Relaxed crystal structures

Mn7Sb10O18Br8 (P-1), relaxed in r2SCAN+U+rVV10:
{"group": "P-1", "cell": {"a": 9.927, "b": 10.064, "c": 10.106, "alpha": 74.17, "beta": 66.01, "gamma": 65.28}, "sites": [["Mn", "1a", 0, 0, 0], ["Mn", "2i", 0.0111, 0.65, 0.874], ["Mn", "2i", 0.3454, 0.4611, 0.6022], ["Mn", "2i", 0.3548, 0.7368, 0.7008], ["Sb", "2i", 0.0149, 0.325, 0.7719], ["Sb", "2i", 0.3131, 0.7837, 0.3483], ["Sb", "2i", 0.3255, 0.4341, 0.9668], ["Sb", "2i", 0.3309, 0.1409, 0.864], ["Sb", "2i", 0.3352, 0.086, 0.4765], ["O", "2i", 0.0696, 0.5441, 0.0764], ["O", "2i", 0.0915, 0.1591, 0.9194], ["O", "2i", 0.2289, 0.2774, 0.0164], ["O", "2i", 0.2485, 0.295, 0.7084], ["O", "2i", 0.2586, 0.5628, 0.799], ["O", "2i", 0.3705, 0.9507, 0.3507], ["O", "2i", 0.4042, 0.6574, 0.5005], ["O", "2i", 0.4372, 0.9202, 0.6121], ["O", "2i", 0.4737, 0.2803, 0.8011], ["Br", "2i", 0.0242, 0.6323, 0.6072], ["Br", "2i", 0.0639, 0.9399, 0.7124], ["Br", "2i", 0.2857, 0.7849, 0.9898], ["Br", "2i", 0.3552, 0.4414, 0.3151]]}

Mn7Sb10O18Cl8 (P-1), relaxed in r2SCAN+U+rVV10:
{"group": "P-1", "cell": {"a": 9.689, "b": 9.982, "c": 9.844, "alpha": 73.92, "beta": 66.94, "gamma": 63.97}, "sites": [["Mn", "1a", 0, 0, 0], ["Mn", "2i", 0.0109, 0.6542, 0.8685], ["Mn", "2i", 0.3432, 0.4625, 0.5959], ["Mn", "2i", 0.3559, 0.7345, 0.7067], ["Sb", "2i", 0.018, 0.3249, 0.7675], ["Sb", "2i", 0.2991, 0.7928, 0.3454], ["Sb", "2i", 0.333, 0.4264, 0.9744], ["Sb", "2i", 0.3432, 0.1296, 0.8697], ["Sb", "2i", 0.3284, 0.0927, 0.4777], ["O", "2i", 0.0697, 0.5425, 0.0791], ["O", "2i", 0.098, 0.1543, 0.9183], ["O", "2i", 0.2363, 0.2685, 0.0252], ["O", "2i", 0.2579, 0.2883, 0.7076], ["O", "2i", 0.2653, 0.5561, 0.7998], ["O", "2i", 0.355, 0.961, 0.3493], ["O", "2i", 0.4001, 0.6614, 0.4978], ["O", "2i", 0.4385, 0.92, 0.6149], ["O", "2i", 0.4887, 0.2651, 0.8132], ["Cl", "2i", 0.0326, 0.6238, 0.6096], ["Cl", "2i", 0.0682, 0.9266, 0.7203], ["Cl", "2i", 0.2772, 0.782, 0.9857], ["Cl", "2i", 0.3555, 0.44, 0.3222]]}

Mn7Sb10O18I8 (P-1), relaxed in r2SCAN+U+rVV10:
{"group": "P-1", "cell": {"a": 10.483, "b": 10.244, "c": 10.545, "alpha": 73.08, "beta": 63.8, "gamma": 66.14}, "sites": [["Mn", "1a", 0, 0, 0], ["Mn", "2i", 0.0147, 0.6458, 0.8769], ["Mn", "2i", 0.3492, 0.4601, 0.608], ["Mn", "2i", 0.3527, 0.7381, 0.6935], ["Sb", "2i", 0.0108, 0.3316, 0.7774], ["Sb", "2i", 0.3371, 0.7787, 0.3492], ["Sb", "2i", 0.3102, 0.4383, 0.9583], ["Sb", "2i", 0.3088, 0.1546, 0.8568], ["Sb", "2i", 0.3488, 0.0796, 0.4711], ["O", "2i", 0.068, 0.544, 0.0716], ["O", "2i", 0.0824, 0.165, 0.9181], ["O", "2i", 0.2132, 0.2861, 0.0049], ["O", "2i", 0.2339, 0.3085, 0.7096], ["O", "2i", 0.251, 0.5685, 0.7968], ["O", "2i", 0.3953, 0.9415, 0.3506], ["O", "2i", 0.4089, 0.654, 0.5034], ["O", "2i", 0.4337, 0.92, 0.6086], ["O", "2i", 0.4514, 0.2945, 0.7871], ["I", "2i", 0.0098, 0.651, 0.6032], ["I", "2i", 0.0597, 0.9545, 0.7044], ["I", "2i", 0.2935, 0.7857, 0.9935], ["I", "2i", 0.3585, 0.4461, 0.309]]}

Mn7As10O18Br8 (P-1), relaxed in r2SCAN+U+rVV10:
{"group": "P-1", "cell": {"a": 9.735, "b": 9.979, "c": 9.864, "alpha": 74.22, "beta": 66.91, "gamma": 63.68}, "sites": [["Mn", "1a", 0, 0, 0], ["Mn", "2i", -0.0062, 0.691, 0.871], ["Mn", "2i", 0.3277, 0.476, 0.6005], ["Mn", "2i", 0.3689, 0.7348, 0.7182], ["As", "2i", 0.0327, 0.3044, 0.7956], ["As", "2i", 0.3191, 0.7946, 0.3731], ["As", "2i", 0.2849, 0.4678, 0.9875], ["As", "2i", 0.3604, 0.1743, 0.8564], ["As", "2i", 0.3452, 0.0729, 0.4832], ["O", "2i", 0.064, 0.5437, 0.0863], ["O", "2i", 0.0737, 0.173, 0.9492], ["O", "2i", 0.2498, 0.2946, 0.0025], ["O", "2i", 0.2407, 0.2999, 0.73], ["O", "2i", 0.251, 0.5674, 0.8166], ["O", "2i", 0.3727, 0.9525, 0.365], ["O", "2i", 0.4052, 0.6648, 0.5092], ["O", "2i", 0.4482, 0.9229, 0.6096], ["O", "2i", 0.4939, 0.2755, 0.7752], ["Br", "2i", 0.0136, 0.6642, 0.6099], ["Br", "2i", 0.0727, 0.9563, 0.7086], ["Br", "2i", 0.3023, 0.7901, 0.9913], ["Br", "2i", 0.3339, 0.4513, 0.3252]]}

Mn7As10O18Cl8 (P-1), relaxed in r2SCAN+U+rVV10:
{"group": "P-1", "cell": {"a": 9.691, "b": 9.791, "c": 9.563, "alpha": 73.12, "beta": 67.22, "gamma": 62.43}, "sites": [["Mn", "1a", 0, 0, 0], ["Mn", "2i", 0.0103, 0.6503, 0.8666], ["Mn", "2i", 0.3305, 0.4717, 0.5759], ["Mn", "2i", 0.3556, 0.7319, 0.7222], ["As", "2i", 0.0236, 0.3315, 0.7758], ["As", "2i", 0.3153, 0.8049, 0.354], ["As", "2i", 0.3626, 0.3934, 0.9407], ["As", "2i", 0.3182, 0.1387, 0.8628], ["As", "2i", 0.3458, 0.0833, 0.4735], ["O", "2i", 0.0495, 0.5477, 0.0902], ["O", "2i", 0.104, 0.1558, 0.9128], ["O", "2i", 0.2455, 0.2694, 0.003], ["O", "2i", 0.2526, 0.2895, 0.7076], ["O", "2i", 0.2763, 0.5364, 0.8006], ["O", "2i", 0.3582, 0.9675, 0.3565], ["O", "2i", 0.4047, 0.6696, 0.4951], ["O", "2i", 0.4415, 0.9249, 0.6131], ["O", "2i", 0.5019, 0.2474, 0.8063], ["Cl", "2i", 0.0318, 0.6433, 0.5978], ["Cl", "2i", 0.0665, 0.9227, 0.7274], ["Cl", "2i", 0.2738, 0.7783, 0.996], ["Cl", "2i", 0.3565, 0.4459, 0.307]]}

Mg7Sb10O18Br8 (P-1), relaxed in r2SCAN+U+rVV10:
{"group": "P-1", "cell": {"a": 9.857, "b": 9.924, "c": 10.102, "alpha": 73.41, "beta": 64.93, "gamma": 65.48}, "sites": [["Mg", "1a", 0, 0, 0], ["Mg", "2i", 0.0131, 0.6392, 0.8792], ["Mg", "2i", 0.3557, 0.4576, 0.6145], ["Mg", "2i", 0.3561, 0.7337, 0.6928], ["Sb", "2i", 0.0196, 0.3275, 0.7671], ["Sb", "2i", 0.3095, 0.7807, 0.3533], ["Sb", "2i", 0.3224, 0.4356, 0.9663], ["Sb", "2i", 0.3293, 0.1392, 0.864], ["Sb", "2i", 0.3342, 0.0874, 0.4775], ["O", "2i", 0.0604, 0.5473, 0.0755], ["O", "2i", 0.0958, 0.1523, 0.9099], ["O", "2i", 0.2218, 0.2779, 0.0165], ["O", "2i", 0.255, 0.2983, 0.7036], ["O", "2i", 0.2564, 0.5663, 0.7975], ["O", "2i", 0.3678, 0.9519, 0.3518], ["O", "2i", 0.4052, 0.6526, 0.5034], ["O", "2i", 0.4361, 0.9145, 0.6112], ["O", "2i", 0.473, 0.2869, 0.7967], ["Br", "2i", 0.0225, 0.6361, 0.61], ["Br", "2i", 0.061, 0.9335, 0.7206], ["Br", "2i", 0.2829, 0.7857, 0.9899], ["Br", "2i", 0.3574, 0.4413, 0.315]]}

Mn7As10O18Cl8 (P-1), relaxed in r2SCAN+U+rVV10:
{"group": "P-1", "cell": {"a": 9.508, "b": 9.941, "c": 9.667, "alpha": 73.79, "beta": 67.03, "gamma": 61.8}, "sites": [["Mn", "1a", 0, 0, 0], ["Mn", "2i", -0.0068, 0.6975, 0.867], ["Mn", "2i", 0.3238, 0.4788, 0.5954], ["Mn", "2i", 0.3754, 0.7288, 0.7217], ["As", "2i", 0.0396, 0.302, 0.791], ["As", "2i", 0.3009, 0.8067, 0.3756], ["As", "2i", 0.2922, 0.4596, 0.9935], ["As", "2i", 0.3766, 0.1618, 0.8607], ["As", "2i", 0.3362, 0.0786, 0.4895], ["O", "2i", 0.063, 0.543, 0.0903], ["O", "2i", 0.0831, 0.1667, 0.9472], ["O", "2i", 0.2585, 0.2852, 0.0095], ["O", "2i", 0.2536, 0.2939, 0.7284], ["O", "2i", 0.2592, 0.56, 0.8175], ["O", "2i", 0.3561, 0.9637, 0.3683], ["O", "2i", 0.4031, 0.6678, 0.5056], ["O", "2i", 0.4531, 0.9195, 0.6114], ["O", "2i", 0.5169, 0.2561, 0.7864], ["Cl", "2i", 0.0172, 0.6669, 0.616], ["Cl", "2i", 0.0785, 0.9439, 0.7187], ["Cl", "2i", 0.2949, 0.7824, 0.9864], ["Cl", "2i", 0.3287, 0.4517, 0.3345]]}
